Relaxed structures from a DFT study of La on Zr's site in a stack of monoclinic ZrO2(010) between TiN(001) electrodes with 5.5 more O per nm²

They can include metastable forms and reference structures, such as a clean host or a free molecule. Learned potentials proposed many of the starting structures, and made any amorphous part.

A periodic cell (LaN60O124Ti60Zr55), relaxed in r2SCAN:
300
Lattice="10.6607 0 0 3.6445 10.1684 0 0.5174 -0.2549 30.6042" pbc="T T T"
Ti 5.831 7.7 0.009
N 11.237 2.269 0.127
N 11.958 6.401 0.147
Ti 9.873 6.661 0.055
N 6.126 9.847 0.112
N 8.932 0.413 0.201
N 4.843 1.31 0.158
N 7.212 3.038 0.165
N 3.052 3.891 0.2
N 5.408 5.624 0.199
N 7.843 7.241 0.236
N 3.679 8.131 0.204
N 10.227 8.941 0.233
N 9.567 4.699 0.256
Ti 11.321 2.155 2.132
N 0.362 0.083 2.222
Ti 8.974 0.496 2.194
N 6.88 0.92 2.2
Ti 4.797 1.345 2.182
N 2.732 1.763 2.202
N 9.259 2.59 2.204
Ti 7.203 3.019 2.219
N 5.117 3.465 2.177
Ti 3.037 3.833 2.223
N 11.653 4.291 2.179
N 7.497 5.144 2.228
N 3.366 6.02 2.193
Ti 11.972 6.415 2.249
N 9.9 6.821 2.22
N 5.76 7.72 2.201
Ti 3.683 8.188 2.214
N 12.277 8.537 2.203
N 8.146 9.386 2.172
Ti 6.054 9.885 2.172
Ti 9.582 4.671 2.255
Ti 5.419 5.582 2.261
Ti 7.834 7.254 2.274
Ti 10.228 8.978 2.264
N 8.946 0.496 4.347
Ti 6.881 0.918 4.342
N 4.804 1.338 4.316
Ti 2.736 1.749 4.332
N 11.336 2.181 4.319
Ti 9.272 2.593 4.34
N 7.197 3.032 4.326
Ti 5.115 3.452 4.328
N 3.053 3.877 4.327
Ti 11.662 4.272 4.308
N 9.584 4.709 4.349
Ti 7.504 5.139 4.344
N 5.436 5.588 4.338
Ti 3.365 6.01 4.31
N 11.963 6.412 4.334
Ti 9.895 6.827 4.345
Ti 5.747 7.722 4.319
N 3.681 8.133 4.346
N 10.204 8.961 4.346
Ti 8.135 9.399 4.292
N 6.064 9.822 4.32
Ti 0.347 0.09 4.367
N 7.821 7.269 4.356
Ti 12.276 8.554 4.359
Ti 4.796 1.303 6.445
N 2.745 1.756 6.445
Ti 7.221 3.023 6.423
N 5.136 3.464 6.444
Ti 3.045 3.884 6.446
Ti 9.593 4.673 6.443
Ti 5.423 5.618 6.426
Ti 11.981 6.39 6.427
Ti 7.806 7.303 6.441
Ti 10.169 8.981 6.439
N 8.123 9.39 6.441
N 0.327 0.077 6.493
Ti 8.936 0.535 6.464
N 6.875 0.917 6.479
Ti 11.336 2.197 6.491
N 9.274 2.599 6.476
N 11.658 4.293 6.489
N 7.513 5.152 6.457
N 3.367 6.01 6.481
N 9.888 6.825 6.483
N 5.74 7.711 6.486
Ti 3.682 8.11 6.451
N 12.265 8.555 6.492
Ti 6.071 9.814 6.487
N 4.854 1.427 8.404
N 3.12 3.86 8.421
N 5.465 5.569 8.42
N 11.951 6.466 8.418
N 5.937 9.83 8.432
N 11.372 2.156 8.461
N 7.212 3.029 8.507
N 9.561 4.683 8.463
N 7.848 7.264 8.511
N 10.168 8.941 8.473
N 8.906 0.551 8.589
Ti 5.154 3.477 8.587
N 3.651 8.114 8.572
Ti 6.874 0.969 8.702
Ti 7.455 5.168 8.74
Ti 9.933 6.71 8.663
Ti 12.23 8.504 8.689
Ti 0.295 0.14 8.761
Ti 5.689 7.738 8.805
Ti 3.327 5.997 8.912
Ti 2.886 1.615 9.005
Ti 11.768 4.215 8.98
Ti 9.297 2.697 9.06
Ti 8.272 9.167 9.093
O 3.708 0.389 10.265
O 2.086 5.163 10.329
O 5.08 3.397 10.52
O 10.642 3.551 10.457
O 7.458 5.07 10.546
O 10.13 6.262 10.51
O 6.088 8.13 10.514
O 10.723 0.524 10.613
O 6.765 0.829 10.585
O 2.43 2.511 10.594
O 4.312 6.138 10.56
O 11.992 8.594 10.561
O 8.892 8.617 10.764
O 8.531 2.528 10.921
Zr 8.762 0.292 11.513
Zr 3.541 4.43 11.556
Zr 9.138 4.651 11.582
Zr 6.403 2.526 11.885
Zr 11.552 2.161 11.96
Zr 10.572 7.627 11.983
Zr 7.807 9.839 12.016
Zr 5.239 7.204 12.125
O 4.907 1.308 12.847
O 3.664 6.059 12.928
O 9.107 6.282 12.854
O 2.22 0.924 13.034
O 10.039 1.116 12.959
O 2.266 3.557 12.982
O 10.363 3.64 13.048
O 12.024 8.908 13.035
O 7.464 1.135 13.116
O 4.996 3.715 13.112
O 7.679 3.724 13.096
O 4.14 8.585 13.103
O 6.738 8.572 13.147
O 9.37 8.84 13.228
O 11.65 6.36 13.255
O 6.391 6.164 13.386
Zr 13.304 7.427 14.083
Zr 3.576 2.335 14.161
Zr 8.92 2.354 14.188
Zr 8.031 7.311 14.245
Zr 5.324 9.589 14.541
Zr 11.555 4.723 14.553
Zr 10.696 9.743 14.638
Zr 6.224 4.561 14.651
O 3.291 0.664 15.368
O 8.616 0.701 15.411
O 7.871 5.69 15.424
O 2.492 5.834 15.392
O 2.245 3.388 15.506
O 10.087 3.388 15.555
O 0.53 0.533 15.683
O 4.799 3.222 15.671
O 7.454 3.194 15.732
O 3.904 8.227 15.669
O 6.57 8.32 15.735
O 9.239 8.324 15.714
O 11.88 8.358 15.68
O 5.99 0.676 15.969
O 10.561 5.771 16.009
O 5.25 5.706 16.054
Zr 13.312 9.658 16.732
Zr 8.898 4.607 16.826
Zr 3.552 4.673 16.755
Zr 7.996 9.708 16.776
La 11.619 2.251 17.108
Zr 6.165 2.334 17.237
Zr 5.311 7.429 17.235
Zr 10.643 7.424 17.234
O 9.675 1.149 17.948
O 4.405 1.269 17.902
O 3.613 6.359 17.94
O 8.936 6.359 17.929
O 4.991 3.72 18.342
O 7.606 3.704 18.277
O 2.402 3.807 18.331
O 4.102 8.841 18.324
O 6.759 8.804 18.281
O 9.412 8.834 18.346
O 12.071 8.771 18.259
O 10.21 3.784 18.39
O 7.055 1.254 18.721
O 6.267 6.338 18.701
O 11.595 6.324 18.692
O 1.838 1.243 18.916
Zr 3.548 2.324 19.434
Zr 8.857 2.307 19.371
Zr 7.998 7.414 19.399
Zr 13.323 7.415 19.398
Zr 6.245 4.606 19.829
Zr 11.575 4.589 19.811
Zr 10.705 9.691 19.841
Zr 5.404 9.676 19.872
O 8.802 0.589 20.544
O 7.984 5.669 20.521
O 3.55 0.562 20.572
O 2.636 5.7 20.555
O 4.819 3.209 20.908
O 10.14 3.176 20.893
O 3.948 8.278 20.891
O 9.292 8.279 20.888
O 11.943 8.288 20.947
O 2.154 3.222 20.98
O 7.474 3.217 20.978
O 6.628 8.267 20.977
O 5.313 5.669 21.323
O 10.636 5.654 21.309
O 0.814 0.564 21.361
O 6.178 0.569 21.354
Zr 3.576 4.606 22.003
Zr 8.915 4.579 21.997
Zr 8.066 9.661 22.026
Zr 13.386 9.689 21.995
Zr 6.202 2.328 22.445
Zr 11.518 2.338 22.432
Zr 10.676 7.385 22.418
Zr 5.347 7.39 22.456
O 8.938 6.311 23.146
O 4.503 1.212 23.176
O 9.799 1.224 23.206
O 3.626 6.303 23.177
O 2.312 3.728 23.518
O 4.095 8.767 23.548
O 6.771 8.768 23.515
O 12.101 8.793 23.483
O 4.986 3.7 23.576
O 7.662 3.71 23.555
O 10.315 3.72 23.552
O 9.447 8.759 23.557
O 1.826 1.241 23.842
O 7.16 1.273 23.914
O 6.271 6.295 23.947
O 11.635 6.311 23.893
Zr 3.53 2.304 24.583
Zr 8.898 2.329 24.642
Zr 7.985 7.353 24.603
Zr 13.312 7.376 24.589
Zr 5.32 9.725 25.015
Zr 10.688 9.712 24.969
Zr 6.279 4.559 25.099
Zr 11.608 4.614 25.072
O 3.338 0.615 25.758
O 7.926 5.715 25.845
O 8.644 0.703 25.903
O 2.62 5.685 25.895
O 4.833 3.129 26.1
O 10.221 3.277 26.069
O 3.843 8.301 26.067
O 9.201 8.281 26.104
O 11.893 8.385 26.102
O 2.191 3.171 26.154
O 6.492 8.34 26.205
O 5.884 0.532 26.349
O 11.247 0.667 26.325
O 7.528 3.242 26.325
O 10.571 5.838 26.415
O 5.203 5.599 26.481
Zr 7.899 9.652 27.199
Zr 13.316 9.677 27.237
Zr 3.603 4.427 27.268
Zr 9.075 4.671 27.267
Zr 6.221 2.115 27.546
Zr 5.125 7.337 27.515
Zr 11.554 2.258 27.626
Zr 10.588 7.635 27.579
O 4.431 1.132 28.389
O 4.205 8.924 28.482
O 10.028 3.313 28.59
O 2.053 3.797 28.641
O 12.259 8.38 28.649
O 2.079 0.82 28.679
O 7.436 0.96 28.699
O 10.21 0.981 28.706
O 5.295 3.506 28.721
O 3.895 5.994 28.675
O 9.147 8.785 28.681
O 7.774 4.84 28.776
O 10.145 6.165 28.827
O 6.573 7.601 28.806
Ti 0.762 -0.11 29.953
Ti 3.371 1.237 30.042
Ti 9.794 2.4 30.251
Ti 7.385 0.762 30.487
Ti 12.295 4.012 30.507
Ti 7.963 4.89 30.529
Ti 12.678 8.301 30.531
Ti 5.527 3.34 30.572
Ti 3.887 5.892 30.564
Ti 8.808 9.009 30.568

A periodic cell (LaN60O124Ti60Zr55), relaxed in HSE06:
300
Lattice="10.6607 0 0 3.6445 10.1684 0 0.5174 -0.2549 30.6042" pbc="T T T"
Ti 5.814 7.68 0.046
Ti 9.866 6.655 0.077
N 6.159 9.849 0.118
N 8.913 0.41 0.21
N 4.851 1.312 0.182
N 11.158 2.317 0.158
N 7.199 3.051 0.195
N 3.038 3.914 0.22
N 5.388 5.632 0.212
N 11.948 6.406 0.169
N 3.667 8.127 0.229
N 10.219 8.935 0.245
N 9.541 4.707 0.273
N 7.843 7.242 0.252
N 0.361 0.079 2.237
Ti 8.944 0.512 2.208
N 6.862 0.938 2.205
Ti 4.807 1.353 2.184
N 2.726 1.76 2.214
Ti 11.279 2.168 2.151
N 9.233 2.613 2.217
Ti 7.21 3.025 2.247
N 5.103 3.472 2.186
N 11.635 4.308 2.178
N 7.486 5.151 2.241
N 3.346 6.041 2.195
N 9.897 6.817 2.233
N 5.74 7.736 2.209
Ti 3.668 8.232 2.201
N 12.275 8.537 2.208
N 8.13 9.397 2.179
Ti 6.063 9.917 2.18
Ti 2.993 3.814 2.256
Ti 9.596 4.664 2.291
Ti 5.375 5.59 2.304
Ti 11.972 6.416 2.276
Ti 7.833 7.252 2.314
Ti 10.208 8.991 2.297
N 8.933 0.501 4.338
Ti 6.888 0.9 4.35
N 4.79 1.345 4.322
Ti 2.714 1.767 4.342
N 11.329 2.18 4.317
N 7.176 3.044 4.33
Ti 5.085 3.498 4.325
N 3.048 3.877 4.332
Ti 11.668 4.245 4.313
Ti 7.467 5.182 4.34
Ti 3.38 5.991 4.302
N 11.948 6.421 4.336
Ti 9.862 6.867 4.343
Ti 5.758 7.699 4.312
Ti 8.154 9.37 4.299
N 6.051 9.828 4.322
Ti 0.311 0.127 4.371
Ti 9.266 2.566 4.351
N 9.567 4.72 4.351
N 5.429 5.599 4.352
N 7.81 7.279 4.371
N 3.667 8.14 4.351
Ti 12.24 8.599 4.357
N 10.194 8.967 4.357
Ti 8.906 0.549 6.435
N 2.739 1.753 6.423
Ti 7.227 3.044 6.4
N 5.131 3.476 6.432
Ti 3.017 3.886 6.418
Ti 9.608 4.677 6.407
Ti 5.391 5.64 6.402
Ti 11.989 6.382 6.402
Ti 7.802 7.302 6.429
Ti 10.147 8.977 6.425
N 8.108 9.403 6.448
N 0.307 0.083 6.47
N 6.856 0.935 6.488
Ti 4.793 1.303 6.463
Ti 11.306 2.217 6.455
N 9.254 2.612 6.48
N 11.648 4.298 6.496
N 7.509 5.147 6.454
N 3.353 6.023 6.476
N 9.89 6.816 6.474
N 5.722 7.729 6.493
Ti 3.673 8.103 6.451
N 12.265 8.553 6.488
Ti 6.076 9.816 6.505
N 4.842 1.496 8.384
N 11.345 2.164 8.436
N 3.112 3.849 8.396
N 9.569 4.689 8.446
N 5.442 5.593 8.416
N 11.953 6.459 8.412
N 5.863 9.874 8.418
N 7.196 3.042 8.492
N 7.867 7.245 8.505
N 3.639 8.108 8.543
N 10.18 8.914 8.463
N 8.885 0.571 8.562
Ti 5.117 3.511 8.571
Ti 0.262 0.201 8.734
Ti 6.893 1.039 8.685
Ti 7.449 5.158 8.719
Ti 9.962 6.64 8.66
Ti 12.222 8.494 8.678
Ti 5.639 7.721 8.786
Ti 11.762 4.195 8.94
Ti 3.316 5.98 8.905
Ti 2.909 1.563 9.01
Ti 9.293 2.715 9.034
Ti 8.35 9.061 9.097
O 3.782 0.287 10.197
O 2.108 5.082 10.303
O 10.645 3.542 10.436
O 5.074 3.437 10.518
O 7.494 5.072 10.512
O 10.165 6.242 10.512
O 6.061 8.101 10.478
O 11.991 8.614 10.541
O 10.685 0.538 10.589
O 6.763 0.855 10.562
O 2.43 2.381 10.58
O 4.268 6.171 10.572
O 8.939 8.565 10.776
O 8.522 2.546 10.908
Zr 8.748 0.311 11.496
Zr 3.561 4.474 11.58
Zr 9.153 4.645 11.568
Zr 11.552 2.157 11.944
Zr 6.402 2.539 11.863
Zr 10.592 7.613 11.983
Zr 7.86 9.826 11.987
Zr 5.246 7.225 12.123
O 4.887 1.323 12.792
O 9.121 6.29 12.841
O 10.023 1.139 12.929
O 3.691 6.073 12.942
O 2.278 3.557 12.957
O 10.369 3.646 13.042
O 12.034 8.902 13.026
O 2.188 0.949 13.077
O 7.457 1.142 13.107
O 5.004 3.712 13.118
O 7.676 3.724 13.083
O 4.165 8.579 13.133
O 6.762 8.591 13.119
O 9.392 8.843 13.224
O 11.671 6.36 13.271
O 6.397 6.183 13.386
Zr 3.578 2.334 14.149
Zr 13.319 7.427 14.1
Zr 8.917 2.363 14.17
Zr 8.041 7.311 14.23
Zr 5.353 9.596 14.549
Zr 6.232 4.569 14.646
Zr 11.565 4.72 14.552
Zr 10.723 9.742 14.633
O 3.346 0.649 15.344
O 8.654 0.695 15.384
O 7.885 5.69 15.409
O 2.504 5.821 15.389
O 2.25 3.381 15.496
O 10.083 3.39 15.544
O 0.582 0.505 15.738
O 4.805 3.226 15.668
O 7.454 3.205 15.725
O 3.907 8.222 15.683
O 6.581 8.322 15.731
O 9.252 8.321 15.707
O 11.894 8.366 15.684
O 6.026 0.661 15.98
O 10.576 5.757 16.018
O 5.258 5.699 16.057
Zr 13.33 9.662 16.736
Zr 8.905 4.611 16.819
Zr 3.567 4.668 16.752
Zr 8.021 9.704 16.771
La 11.611 2.27 17.114
Zr 6.175 2.328 17.234
Zr 5.32 7.422 17.235
Zr 10.654 7.416 17.234
O 4.438 1.255 17.908
O 3.636 6.344 17.947
O 8.954 6.353 17.93
O 9.689 1.143 17.958
O 5.006 3.701 18.347
O 7.617 3.691 18.272
O 2.417 3.792 18.328
O 4.119 8.816 18.334
O 6.781 8.786 18.277
O 9.435 8.815 18.346
O 12.091 8.755 18.259
O 10.212 3.778 18.395
O 7.077 1.248 18.716
O 6.287 6.33 18.697
O 11.616 6.317 18.687
O 1.877 1.218 18.88
Zr 3.555 2.311 19.427
Zr 8.857 2.299 19.37
Zr 8.005 7.403 19.395
Zr 13.333 7.403 19.395
Zr 6.251 4.606 19.831
Zr 11.581 4.593 19.813
Zr 10.715 9.692 19.842
Zr 5.418 9.676 19.871
O 7.978 5.667 20.529
O 3.537 0.565 20.59
O 8.794 0.588 20.554
O 2.628 5.698 20.565
O 4.813 3.214 20.911
O 10.136 3.181 20.896
O 3.949 8.283 20.895
O 9.293 8.284 20.887
O 11.944 8.294 20.946
O 2.148 3.226 20.974
O 7.468 3.224 20.981
O 6.629 8.273 20.978
O 0.804 0.569 21.34
O 6.164 0.572 21.339
O 5.303 5.668 21.316
O 10.628 5.653 21.301
Zr 3.578 4.602 22
Zr 8.919 4.573 21.993
Zr 8.076 9.662 22.025
Zr 13.397 9.687 21.991
Zr 6.2 2.319 22.448
Zr 11.522 2.328 22.431
Zr 10.684 7.377 22.413
Zr 5.352 7.382 22.457
O 8.958 6.299 23.148
O 4.517 1.207 23.185
O 9.818 1.218 23.206
O 3.642 6.295 23.182
O 2.319 3.712 23.516
O 6.791 8.745 23.519
O 9.467 8.745 23.549
O 12.121 8.774 23.481
O 4.994 3.683 23.585
O 7.667 3.694 23.559
O 10.323 3.703 23.55
O 4.115 8.754 23.552
O 1.839 1.23 23.838
O 7.18 1.254 23.895
O 6.288 6.283 23.94
O 11.646 6.305 23.893
Zr 3.526 2.297 24.584
Zr 8.9 2.316 24.631
Zr 7.999 7.329 24.591
Zr 13.323 7.364 24.587
Zr 5.338 9.721 25.022
Zr 10.714 9.701 24.961
Zr 6.274 4.562 25.107
Zr 11.598 4.614 25.075
O 3.348 0.609 25.755
O 7.921 5.704 25.843
O 8.661 0.688 25.885
O 2.608 5.68 25.894
O 4.808 3.138 26.113
O 10.2 3.275 26.066
O 3.856 8.292 26.068
O 9.231 8.264 26.087
O 11.906 8.381 26.106
O 2.173 3.179 26.159
O 6.507 8.343 26.23
O 5.908 0.527 26.338
O 11.27 0.655 26.336
O 7.505 3.24 26.338
O 10.561 5.816 26.433
O 5.196 5.601 26.487
Zr 7.955 9.625 27.154
Zr 13.334 9.664 27.221
Zr 3.585 4.443 27.275
Zr 9.062 4.657 27.272
Zr 6.186 2.121 27.549
Zr 5.125 7.329 27.537
Zr 11.55 2.263 27.631
Zr 10.607 7.62 27.592
O 4.426 1.058 28.396
O 4.211 8.939 28.49
O 10.04 3.326 28.596
O 2.037 0.892 28.744
O 7.39 1.014 28.732
O 10.187 0.978 28.687
O 5.269 3.473 28.746
O 2.05 3.801 28.651
O 3.894 5.994 28.684
O 12.256 8.401 28.655
O 9.143 8.744 28.672
O 7.809 4.842 28.811
O 10.188 6.179 28.856
O 6.531 7.563 28.852
Ti 0.693 -0.048 29.907
Ti 3.427 1.169 30.044
Ti 9.786 2.508 30.284
Ti 7.372 0.816 30.504
Ti 12.319 4.016 30.518
Ti 5.503 3.39 30.6
Ti 7.94 4.92 30.565
Ti 3.875 5.906 30.588
Ti 12.639 8.315 30.553
Ti 8.816 8.946 30.571
